Relaxed structures from a DFT study of one added water molecule (whole or as two hydroxyls) in amorphous InGaZnO4

They can include metastable forms and reference structures, such as a clean host or a free molecule. Learned potentials proposed many of the starting structures, and made any amorphous part.

A periodic cell (Ga24H2In24O97Zn24), relaxed in r2SCAN:
171
Lattice="12.8387 0 0 0 12.8387 0 0 0 12.8387" pbc="T T T"
O 3.538 3.047 0.013
In 12.542 12.604 0.134
O 2.457 6.13 0.185
O 12.701 9.407 0.16
O 9.817 6.48 0.427
O 6.586 3.723 0.506
O 9.982 9.585 0.541
In 6.318 12.554 0.528
Zn 11.265 2.777 0.576
O 7.234 10.034 0.613
Zn 3.02 10.644 0.554
In 0.861 7.699 0.704
In 8.501 8.133 0.713
Zn 9.214 11.357 0.841
In 1.529 2.378 0.905
Ga 5.08 2.815 1.032
O 2.797 8.624 1.015
O 4.989 6.224 1.117
O 1.443 11.695 1.362
O 12.484 1.52 1.546
Zn 8.401 3.659 1.517
O 4.732 11.259 1.501
O 11.076 11.904 1.501
O 5.261 1.122 1.632
Ga 3.396 5.303 1.661
Zn 11.621 10.003 1.69
O 7.965 12.421 1.871
Zn 10.906 5.988 1.967
O 10.495 4.029 2.108
O 1.866 4.094 2.137
O 12.751 6.728 2.324
O 2.45 1.268 2.524
O 4.487 3.795 2.55
In 6.246 9.963 2.456
O 7.642 8.206 2.637
Zn 4.115 12.767 2.567
Zn 6.092 6.791 2.716
O 7.609 5.246 2.82
Zn 11.569 0.362 2.904
O 7.577 2.439 2.935
Ga 3.116 8.23 2.861
Ga 1.556 12.479 3.009
O 2.826 6.396 3.104
Ga 8.287 0.788 3.221
O 4.896 8.502 3.175
O 1.709 9.157 3.542
O 11.335 9.383 3.512
O 10.104 6.711 3.575
O 10.112 1.406 3.655
In 2.902 2.89 3.73
Ga 10.648 3.207 3.738
In 6.265 3.873 3.723
In 0.749 5.286 3.654
Zn 9.356 8.466 3.695
Zn 0.006 8.192 3.799
O 3.08 12.008 4.092
O 0.142 12.661 4.102
Ga 8.775 5.684 4.202
O 12.353 3.64 4.312
O 5.387 5.804 4.359
O 6.167 10.577 4.433
O 8.258 12.653 4.774
O 9.375 4.015 4.852
O 2.288 4.472 4.916
O 4.306 2.044 4.998
Ga 3.576 5.865 4.965
Zn 2.277 10.293 4.981
O 0.071 6.744 5.067
Zn 5.104 9.032 5.159
O 9.087 9.48 5.261
Zn 4.146 0.137 5.501
O 3.466 7.617 5.467
In 11.062 10.049 5.534
Zn 9.796 0.666 5.701
Ga 7.133 11.503 5.667
O 6.645 3.823 5.789
O 8.186 6.398 5.808
O 0.629 10.406 6.037
O 10.899 12.013 6.057
In 12.581 3.226 6.344
Ga 8.374 3.352 6.27
O 3.765 10.113 6.282
In 0.06 12.442 6.257
In 6.163 6.14 6.433
O 5.885 12.76 6.396
O 10.786 2.257 6.522
O 0.799 1.49 6.645
O 6.162 8.253 6.606
Zn 8.092 8.661 6.65
In 4.732 3.168 6.702
O 4.213 5.187 6.709
Ga 12.545 6.896 6.818
O 8.389 1.6 6.945
O 11.64 8.748 7.105
O 2.945 12.766 7.097
O 0.457 4.861 7.339
O 7.534 10.633 7.324
Zn 9.278 6.05 7.437
In 3.171 8.212 7.383
Ga 6.8 0.921 7.654
O 1.108 7.764 7.706
Ga 3.442 11.168 7.774
Ga 2.079 1.3 7.949
O 3.028 2.84 7.881
O 8.717 4.234 7.856
O 11.171 6.189 7.883
Ga 0.392 9.75 7.911
O 5.97 2.469 8.201
O 8.846 7.763 8.286
Zn 6.04 9.667 8.332
O 12.686 11.548 8.273
In 2.233 4.664 8.426
In 10.016 2.208 8.464
O 2.25 9.95 8.536
O 6.24 5.911 8.612
O 3.008 6.495 8.88
O 4.624 8.475 8.949
Zn 10.685 8.508 8.862
O 11.93 3.113 9.095
Ga 11.884 4.991 9.111
O 4.702 11.161 9.09
O 7.177 0.064 9.216
In 8.396 11.244 9.262
O 10.128 0.282 9.361
In 7.01 3.947 9.357
Ga 4.774 6.681 9.433
O 10.225 10.359 9.506
Ga 11.426 11.812 9.548
O 1.359 0.817 9.559
Ga 1.22 7.537 9.642
O 12.745 8.923 9.696
O 0.621 5.768 9.802
O 8.73 2.708 10.04
O 7.232 9.523 10.05
In 8.069 7.461 10.2
Zn 5.491 12.658 10.169
Zn 3.608 9.817 10.276
O 2.234 3.658 10.416
O 10.745 5.178 10.589
O 4.009 1.013 10.7
In 0.096 2.146 10.71
O 5.361 3.881 10.707
O 10.123 8 10.83
Ga 2.424 0.083 10.945
O 7.793 5.375 10.851
Ga 3.87 2.886 10.984
O 2.137 8.226 11.121
O 4.614 6.512 11.227
Zn 9.283 4.174 11.324
Zn 0.774 9.954 11.262
O 12.095 11.35 11.255
In 9.224 1.155 11.402
O 2.45 11.143 11.415
Zn 10.824 9.751 11.59
O 6.203 11.554 11.584
In 1.225 5.069 11.723
H 7.878 11.785 11.655
O 8.872 11.887 11.689
O 11.343 1.227 11.779
Ga 10.888 6.597 11.757
Ga 6.352 9.647 11.796
O 4.552 9.265 11.944
O 7.172 1.253 12.121
O 7.087 7.706 12.068
O 1.342 0.949 12.163
In 6.1 5.445 12.219
O 12.614 6.505 12.275
Ga 3.621 7.655 12.317
H 7.075 2.17 12.444
O 0.145 3.458 12.42
O 9.409 2.934 12.79

A periodic cell (Ga24H2In24O97Zn24), relaxed in HSE06:
171
Lattice="12.8387 0 0 0 12.8387 0 0 0 12.8387" pbc="T T T"
O 3.555 3.018 0.025
O 2.465 6.119 0.164
In 12.553 12.609 0.156
O 12.822 9.422 0.26
O 9.84 6.544 0.422
O 6.588 3.681 0.487
In 6.355 12.498 0.522
Zn 11.279 2.789 0.588
O 9.982 9.622 0.567
O 7.204 10.059 0.623
Zn 2.974 10.634 0.558
In 0.886 7.671 0.729
In 8.505 8.171 0.699
In 1.542 2.378 0.91
Zn 9.268 11.409 0.934
Ga 5.097 2.775 1.04
O 2.828 8.597 0.999
O 5.016 6.16 1.105
O 1.453 11.74 1.382
Zn 8.405 3.645 1.496
O 4.725 11.232 1.48
O 11.124 11.912 1.545
O 5.285 1.074 1.596
O 12.506 1.533 1.56
Ga 3.407 5.291 1.644
Zn 11.655 10.002 1.69
O 7.967 12.427 1.905
Zn 10.897 5.992 1.963
O 10.5 4.029 2.117
O 1.891 4.091 2.133
O 12.771 6.697 2.333
In 6.229 9.946 2.449
O 2.473 1.289 2.527
Zn 4.116 12.742 2.532
O 4.518 3.763 2.553
O 7.655 8.207 2.612
Zn 6.112 6.777 2.694
O 7.631 5.241 2.822
Ga 3.138 8.214 2.845
Zn 11.595 0.392 2.93
O 7.58 2.442 2.93
Ga 1.568 12.521 3.025
O 2.849 6.386 3.085
Ga 8.287 0.801 3.24
O 4.91 8.483 3.168
O 1.738 9.137 3.538
O 11.361 9.373 3.521
O 10.111 6.699 3.585
O 10.115 1.417 3.669
In 2.93 2.903 3.722
Ga 10.646 3.217 3.745
In 6.287 3.886 3.713
In 0.761 5.277 3.663
Zn 9.364 8.454 3.683
Zn 0.03 8.177 3.793
O 3.086 12.018 4.087
O 0.169 12.702 4.128
Ga 8.785 5.674 4.208
O 12.352 3.648 4.32
O 5.406 5.804 4.34
O 6.168 10.562 4.417
O 8.249 12.666 4.787
O 9.379 4.009 4.865
O 2.299 4.478 4.896
Ga 3.598 5.861 4.947
O 4.267 2.052 5.032
Zn 2.273 10.3 4.97
O 0.084 6.738 5.081
Zn 5.103 9.018 5.159
O 9.114 9.448 5.26
Zn 4.118 0.153 5.517
O 3.474 7.605 5.463
In 11.057 10.063 5.511
Ga 7.1 11.52 5.643
Zn 9.797 0.673 5.716
O 6.643 3.803 5.766
O 8.184 6.376 5.812
O 0.635 10.426 6.049
O 10.909 12.014 6.03
In 12.588 3.195 6.327
Ga 8.361 3.359 6.275
O 3.755 10.092 6.28
In 0.055 12.445 6.268
In 6.166 6.129 6.423
O 5.88 12.779 6.382
O 10.799 2.252 6.556
O 6.171 8.231 6.597
Zn 8.096 8.644 6.636
O 0.798 1.473 6.673
In 4.725 3.179 6.706
O 4.246 5.183 6.666
Ga 12.489 6.995 6.798
O 8.394 1.612 6.947
O 11.631 8.784 7.099
O 2.946 12.757 7.127
O 7.499 10.618 7.276
O 0.432 4.745 7.427
Zn 9.284 6.048 7.445
In 3.139 8.183 7.365
Ga 6.798 0.938 7.634
O 1.091 7.755 7.706
O 11.187 6.186 7.842
Ga 3.433 11.146 7.766
O 3.042 2.833 7.907
O 8.71 4.235 7.857
Ga 0.386 9.78 7.922
Ga 2.084 1.298 7.968
O 5.983 2.487 8.18
O 8.855 7.76 8.297
Zn 5.999 9.611 8.298
O 12.651 11.56 8.284
In 10.006 2.243 8.477
In 2.201 4.619 8.483
O 2.231 9.943 8.521
O 6.22 5.883 8.595
O 2.999 6.443 8.848
O 4.578 8.436 8.91
Zn 10.676 8.548 8.883
Ga 11.897 4.997 9.088
O 4.686 11.129 9.081
O 7.161 0.053 9.182
O 11.866 3.125 9.202
In 8.307 11.208 9.178
O 10.148 0.35 9.402
In 7.001 3.951 9.359
Ga 4.753 6.652 9.408
O 10.16 10.421 9.476
O 1.351 0.833 9.577
Ga 1.196 7.538 9.629
Ga 11.399 11.849 9.558
O 12.722 8.924 9.678
O 0.613 5.776 9.822
O 8.711 2.727 10.047
O 7.209 9.513 9.997
In 8.069 7.465 10.201
Zn 5.48 12.618 10.163
Zn 3.557 9.806 10.264
O 2.231 3.654 10.452
O 10.714 5.289 10.541
O 3.996 0.989 10.702
In 0.082 2.139 10.738
O 5.347 3.855 10.7
O 10.086 8.076 10.845
O 7.757 5.394 10.858
Ga 2.405 0.073 10.955
Ga 3.86 2.859 10.999
O 2.137 8.219 11.082
O 4.637 6.519 11.21
Zn 9.303 4.213 11.287
Zn 0.682 9.93 11.296
O 12.032 11.348 11.274
In 9.259 1.171 11.399
O 2.399 11.136 11.416
Zn 10.553 9.94 11.542
O 6.267 11.543 11.557
In 1.201 5.078 11.73
Ga 10.895 6.674 11.744
H 8.011 11.739 11.683
O 11.357 1.221 11.824
Ga 6.348 9.642 11.781
O 8.985 11.878 11.765
O 4.55 9.26 11.897
O 7.117 7.777 12.048
O 1.336 0.95 12.174
O 7.249 1.209 12.156
In 6.061 5.378 12.197
O 12.613 6.532 12.277
Ga 3.611 7.661 12.268
O 0.159 3.462 12.432
H 7.119 2.123 12.465
O 9.44 2.977 12.761

A periodic cell (Ga24H2In24O97Zn24), relaxed in r2SCAN:
171
Lattice="12.8387 0 0 0 12.8387 0 0 0 12.8387" pbc="T T T"
O 2.432 6.125 0.128
O 12.63 9.42 0.129
In 12.616 12.632 0.151
In 6.542 12.383 0.312
O 6.613 3.669 0.369
O 9.791 6.55 0.421
O 7.125 10.056 0.529
Zn 3.057 10.614 0.466
Zn 11.334 2.822 0.585
O 9.938 9.674 0.565
In 0.805 7.714 0.678
In 8.465 8.21 0.67
In 1.579 2.404 0.835
Zn 9.367 11.523 0.842
Ga 5.118 2.743 0.966
O 2.744 8.601 0.965
O 4.994 6.162 1.088
O 5.394 1.004 1.349
O 1.487 11.689 1.29
O 4.752 11.202 1.376
Zn 8.395 3.669 1.495
O 12.565 1.568 1.569
Ga 3.398 5.272 1.591
O 11.183 11.942 1.553
Zn 11.608 10.013 1.716
O 7.982 12.41 1.87
Zn 10.873 6.02 1.951
O 1.898 4.081 2.081
O 10.502 4.056 2.063
O 12.724 6.717 2.281
O 2.586 1.256 2.393
In 6.194 9.971 2.43
Zn 4.224 12.75 2.393
O 4.542 3.72 2.478
O 7.59 8.235 2.589
Zn 6.067 6.788 2.681
O 7.587 5.244 2.757
Ga 3.078 8.202 2.813
O 7.552 2.43 2.862
Ga 1.66 12.497 2.921
Zn 11.649 0.419 2.96
O 2.824 6.366 3.04
O 4.855 8.483 3.145
Ga 8.272 0.792 3.205
O 10.059 6.747 3.543
O 1.658 9.119 3.482
O 11.293 9.383 3.521
O 10.107 1.421 3.614
In 0.772 5.261 3.575
In 2.945 2.853 3.659
Ga 10.636 3.222 3.692
In 6.274 3.857 3.704
Zn 9.285 8.487 3.69
Zn 12.783 8.18 3.799
O 3.168 11.97 3.967
O 0.303 12.761 4.066
Ga 8.742 5.696 4.151
O 12.337 3.654 4.274
O 5.374 5.773 4.327
O 6.077 10.633 4.39
O 9.333 4.02 4.766
O 2.317 4.423 4.828
O 8.18 12.709 4.783
O 4.337 2.004 4.929
Ga 3.57 5.821 4.93
Zn 2.218 10.3 4.881
O 0.08 6.693 4.996
Zn 5.068 9.037 5.121
O 8.979 9.54 5.218
Zn 4.144 0.089 5.416
O 3.406 7.557 5.443
In 10.95 10.108 5.524
Zn 9.738 0.704 5.703
Ga 7.068 11.509 5.656
O 6.673 3.798 5.762
O 8.165 6.384 5.762
O 10.949 12.125 5.8
O 0.594 10.402 5.984
Ga 8.425 3.357 6.247
O 3.677 10.08 6.203
In 0.099 12.442 6.195
In 12.516 3.258 6.316
In 6.15 6.14 6.395
O 5.832 12.799 6.414
O 10.666 2.406 6.487
O 6.122 8.23 6.531
In 4.777 3.095 6.64
O 0.672 1.524 6.693
O 4.21 5.113 6.691
Zn 8.029 8.771 6.69
Ga 12.741 6.547 6.765
O 2.77 12.729 6.936
O 8.385 1.602 6.978
O 0.684 4.833 7.139
O 11.442 8.981 7.196
Zn 9.31 6.11 7.345
In 3.064 8.216 7.327
O 7.407 10.652 7.29
Ga 6.806 0.903 7.668
O 11.218 5.976 7.683
O 0.972 7.766 7.658
Ga 3.282 11.151 7.659
O 3.08 2.763 7.838
O 8.703 4.28 7.832
Ga 2.037 1.295 7.886
Ga 0.239 9.769 7.852
O 5.99 2.482 8.19
O 12.548 11.575 8.221
In 2.37 4.642 8.324
O 8.834 7.77 8.264
Zn 5.984 9.749 8.271
In 9.985 2.298 8.464
O 2.124 9.935 8.465
O 6.223 5.983 8.587
O 2.978 6.525 8.802
O 4.565 8.537 8.873
Zn 10.505 8.763 8.886
O 4.546 11.184 8.963
O 11.922 3.184 9.077
Ga 11.763 5.031 9.175
O 7.084 0.157 9.31
In 6.999 4.021 9.276
Ga 4.735 6.754 9.371
O 10.248 0.485 9.47
O 1.335 0.815 9.507
Ga 1.063 7.576 9.592
Ga 11.361 11.869 9.561
O 0.55 5.78 9.703
O 12.637 8.977 9.697
O 10.033 10.533 9.736
In 8.119 11.342 10.032
Zn 5.286 12.62 10.019
O 8.693 2.75 10.061
O 7.12 9.433 10.053
In 8.022 7.44 10.168
Zn 3.516 9.816 10.181
O 2.242 3.702 10.332
O 3.96 1.049 10.633
O 10.623 5.27 10.586
In 0.128 2.179 10.659
O 5.367 3.881 10.652
O 7.746 5.392 10.823
O 10.034 8.077 10.845
Ga 2.396 0.085 10.889
H 6.843 1.52 10.936
Ga 3.856 2.916 10.928
O 2.053 8.22 11.041
O 4.566 6.531 11.162
Zn 0.727 9.992 11.223
O 2.418 11.146 11.339
O 12.114 11.428 11.252
In 9.418 1.238 11.414
Zn 9.209 4.213 11.355
O 6.094 11.479 11.368
In 1.213 5.122 11.62
Zn 10.833 9.808 11.635
Ga 10.843 6.688 11.749
Ga 6.224 9.551 11.776
O 11.464 1.318 11.864
O 7.002 1.511 11.895
O 4.424 9.258 11.884
O 8.745 12.196 11.928
O 1.379 0.983 12.118
O 7.025 7.672 12.077
In 6.054 5.463 12.175
O 12.59 6.557 12.183
Ga 3.51 7.642 12.228
H 6.905 2.463 12.276
O 0.186 3.51 12.366
O 9.43 2.944 12.785
O 3.572 3.082 12.798

A periodic cell (Ga24H2In24O97Zn24), relaxed in HSE06:
171
Lattice="12.8387 0 0 0 12.8387 0 0 0 12.8387" pbc="T T T"
O 2.442 6.122 0.103
O 12.635 9.403 0.139
In 12.618 12.64 0.16
In 6.526 12.381 0.339
O 6.609 3.662 0.365
O 9.815 6.596 0.428
O 7.109 10.072 0.547
Zn 3.035 10.617 0.475
Zn 11.339 2.831 0.586
O 9.929 9.698 0.568
In 0.805 7.702 0.68
In 8.473 8.233 0.673
In 1.58 2.405 0.834
Zn 9.374 11.553 0.838
Ga 5.12 2.736 0.966
O 2.735 8.589 0.953
O 5.005 6.129 1.071
O 1.478 11.709 1.308
O 5.382 0.998 1.351
O 4.738 11.198 1.384
Zn 8.392 3.656 1.488
O 12.573 1.576 1.567
Ga 3.398 5.275 1.577
O 11.194 11.947 1.551
Zn 11.602 10.018 1.721
O 7.99 12.447 1.852
Zn 10.866 6.018 1.962
O 10.502 4.048 2.072
O 1.91 4.083 2.067
O 12.736 6.704 2.279
O 2.576 1.271 2.4
In 6.172 9.953 2.425
Zn 4.207 12.746 2.394
O 4.553 3.707 2.48
O 7.591 8.233 2.572
Zn 6.071 6.775 2.668
O 7.598 5.235 2.772
Ga 3.077 8.194 2.8
O 7.549 2.431 2.863
Ga 1.646 12.523 2.934
Zn 11.649 0.427 2.954
O 2.83 6.363 3.022
O 4.851 8.472 3.132
Ga 8.271 0.798 3.208
O 1.673 9.111 3.488
O 11.311 9.372 3.533
O 10.106 1.422 3.617
In 2.961 2.864 3.648
In 0.777 5.252 3.566
O 10.055 6.726 3.559
Ga 10.634 3.219 3.699
In 6.279 3.861 3.692
Zn 9.278 8.462 3.692
Zn 12.801 8.166 3.81
O 3.151 11.991 3.975
O 0.291 12.776 4.076
Ga 8.748 5.67 4.168
O 12.336 3.655 4.272
O 5.374 5.765 4.312
O 6.078 10.62 4.37
O 9.337 3.997 4.785
O 2.316 4.428 4.798
O 8.174 12.705 4.775
O 4.302 2.012 4.948
Ga 3.574 5.819 4.918
Zn 2.218 10.308 4.882
O 0.087 6.667 4.998
Zn 5.066 9.026 5.121
O 8.994 9.499 5.224
Zn 4.121 0.109 5.442
O 3.4 7.546 5.444
In 10.934 10.101 5.517
Ga 7.042 11.516 5.639
Zn 9.738 0.698 5.701
O 6.658 3.777 5.738
O 8.16 6.339 5.776
O 10.939 12.106 5.801
O 0.612 10.432 6
O 3.676 10.069 6.209
In 0.071 12.444 6.2
In 12.539 3.226 6.291
Ga 8.393 3.36 6.253
In 6.141 6.124 6.379
O 5.84 12.816 6.4
O 10.708 2.375 6.509
O 6.122 8.194 6.506
In 4.77 3.097 6.643
O 0.693 1.503 6.69
O 4.212 5.099 6.655
Zn 8.007 8.767 6.689
Ga 12.762 6.507 6.765
O 8.395 1.607 6.972
O 2.806 12.73 6.985
O 0.679 4.791 7.15
O 11.443 9.028 7.201
In 3.058 8.201 7.32
O 7.371 10.635 7.25
Zn 9.311 6.108 7.362
Ga 6.816 0.905 7.661
O 11.229 5.975 7.685
O 0.968 7.749 7.652
Ga 3.281 11.129 7.665
O 3.078 2.767 7.843
O 8.701 4.269 7.833
Ga 2.043 1.292 7.9
Ga 0.237 9.792 7.853
O 6.006 2.489 8.167
O 12.548 11.594 8.235
In 2.364 4.631 8.332
O 8.827 7.767 8.285
Zn 5.977 9.763 8.288
In 9.991 2.311 8.459
O 2.12 9.916 8.456
O 6.19 5.932 8.552
O 2.989 6.503 8.774
O 4.564 8.521 8.848
Zn 10.492 8.795 8.877
O 4.534 11.168 8.98
O 11.902 3.197 9.127
Ga 11.762 5.04 9.185
O 7.075 0.133 9.291
In 6.992 4.024 9.27
Ga 4.738 6.742 9.349
O 10.283 0.524 9.485
O 1.332 0.843 9.524
Ga 1.052 7.585 9.578
Ga 11.356 11.881 9.57
O 0.55 5.79 9.707
O 12.643 8.989 9.692
O 10.018 10.562 9.735
Zn 5.284 12.607 10.027
O 8.69 2.756 10.051
O 7.125 9.456 10.064
In 8.113 11.359 10.075
In 8.049 7.472 10.198
Zn 3.503 9.797 10.179
O 2.269 3.729 10.335
O 3.951 1.044 10.631
O 10.615 5.309 10.584
In 0.102 2.169 10.673
O 5.376 3.862 10.657
O 7.726 5.419 10.811
Ga 2.386 0.091 10.897
H 6.844 1.527 10.948
Ga 3.857 2.911 10.932
O 10.049 8.099 10.853
O 2.068 8.219 11.009
O 4.593 6.543 11.146
Zn 0.718 9.995 11.227
Zn 9.202 4.233 11.325
O 2.408 11.153 11.343
O 12.107 11.436 11.264
In 9.429 1.264 11.41
O 6.114 11.494 11.39
In 1.217 5.121 11.61
Zn 10.829 9.829 11.642
Ga 10.858 6.711 11.756
Ga 6.225 9.557 11.787
O 11.463 1.319 11.886
O 7.006 1.51 11.901
O 4.43 9.252 11.877
O 8.774 12.225 11.918
O 1.371 0.985 12.127
O 7.054 7.707 12.079
In 6.04 5.436 12.155
O 12.604 6.554 12.181
Ga 3.507 7.64 12.201
H 6.91 2.452 12.281
O 0.204 3.509 12.354
O 9.439 2.971 12.764
O 3.577 3.066 12.798
